Relaxed structures: Fdd2 Y3Ge5(001) on Fm-3m Pt(100)

1 cell of Y3Ge5(001) on 6 of Pt(100), with [100] along [011]; the film is strained by −3.1% and −3.5% in the plane and +2.5% along its normal. The learned potential PET-MAD placed the film on the substrate, for up to three pairs of terminations. DFT then relaxed up to 6 Å on each side of the interface, with the rest of the substrate held and the rest of the film rigid, and the same atoms of each slab alone.

The interface (20 Ge, 36 Pt and 12 Y atoms), relaxed in r2SCAN+rVV10:
68
Lattice="-5.5655 0 0 -2.7828 -8.3482 0 0 0 38.4" pbc="T T F"
Pt -6.956 -6.955 7.133
Pt -4.173 -6.955 7.133
Pt -4.173 -4.172 7.133
Pt -1.391 -4.172 7.133
Pt -4.173 -1.389 7.133
Pt -1.391 -1.389 7.133
Pt -5.566 -5.566 9.045
Pt -2.783 -5.566 9.045
Pt -5.566 -2.783 9.045
Pt -2.783 -2.783 9.045
Pt -2.783 0 9.045
Pt 0 0 9.045
Pt -6.958 -6.957 11.007
Pt -4.175 -6.957 11.007
Pt -4.175 -4.174 11.007
Pt -1.392 -4.174 11.007
Pt -4.175 -1.391 11.007
Pt -1.392 -1.391 11.007
Pt -8.347 -8.346 12.954
Pt -5.568 -5.568 12.954
Pt -2.784 -5.565 12.959
Pt -5.566 -2.783 12.956
Pt -2.783 -2.783 12.958
Pt -2.782 0 12.959
Pt -4.173 -6.957 14.908
Pt -6.956 -4.178 14.901
Pt -4.18 -4.183 14.945
Pt -4.174 -1.388 14.901
Pt -1.385 -1.383 14.945
Pt -6.956 -6.957 14.951
Pt -8.327 -8.326 17.014
Pt -5.587 -8.322 16.986
Pt -5.582 -5.589 17.014
Pt -2.756 -5.592 16.987
Pt -5.564 -2.784 16.973
Pt -2.781 -2.783 16.962
Ge -4.156 -4.188 18.379
Ge -1.406 -1.377 18.378
Ge -6.955 -6.957 18.597
Y -4.173 -6.958 19.517
Y -1.399 -4.153 19.527
Y -4.162 -1.412 19.527
Ge -4.261 -4.168 20.84
Ge -1.298 -1.401 20.84
Ge -5.847 -8.11 21.701
Ge -2.493 -5.808 21.697
Ge -5.561 -2.784 22.578
Y -2.836 -8.311 23.135
Y -5.507 -5.605 23.136
Y -2.778 -2.784 23.052
Ge -2.804 -5.507 24.244
Ge -2.756 -0.063 24.25
Ge -6.652 -3.904 25.24
Ge -4.477 -1.671 25.23
Ge -4.172 -6.957 25.785
Y -6.954 -6.961 26.571
Y -4.132 -4.183 26.648
Y -1.424 -1.386 26.653
Ge -1.455 -4.241 27.748
Ge -4.105 -1.337 27.744
Ge -2.964 -8.174 28.843
Ge -5.372 -5.742 28.842
Ge -2.777 -2.782 29.304
Y -5.56 -2.784 30.028
Y -5.611 -8.301 30.273
Y -2.732 -5.612 30.274
Ge -5.552 -5.418 31.295
Ge -5.576 -0.149 31.294

The strained slab of Fdd2 Y3Ge5(001) alone (20 Ge and 12 Y atoms), relaxed in r2SCAN+rVV10:
32
Lattice="-5.5655 0 0 -2.7828 -8.3482 0 0 0 26.88" pbc="T T F"
Ge -4.165 -4.299 6.845
Ge -1.379 -1.269 6.845
Y -1.385 -4.086 8.012
Y -4.157 -1.481 8.012
Y -4.163 -6.958 8.126
Ge -6.945 -6.958 8.62
Ge -4.175 -4.138 9.281
Ge -1.366 -1.427 9.282
Ge -5.7 -8.273 10.439
Ge -2.627 -5.645 10.437
Ge -5.555 -2.785 10.823
Y -2.798 -8.297 11.73
Y -5.53 -5.621 11.73
Y -2.771 -2.785 11.681
Ge -2.797 -5.507 12.915
Ge -2.749 -0.063 12.921
Ge -6.645 -3.905 13.911
Ge -4.47 -1.671 13.901
Ge -4.165 -6.957 14.456
Y -6.947 -6.961 15.242
Y -4.125 -4.184 15.319
Y -1.417 -1.386 15.324
Ge -1.448 -4.241 16.419
Ge -4.098 -1.337 16.415
Ge -2.957 -8.174 17.514
Ge -5.365 -5.743 17.514
Ge -2.77 -2.783 17.975
Y -5.553 -2.785 18.699
Y -5.604 -8.302 18.944
Y -2.726 -5.613 18.945
Ge -5.545 -5.418 19.966
Ge -5.569 -0.149 19.965
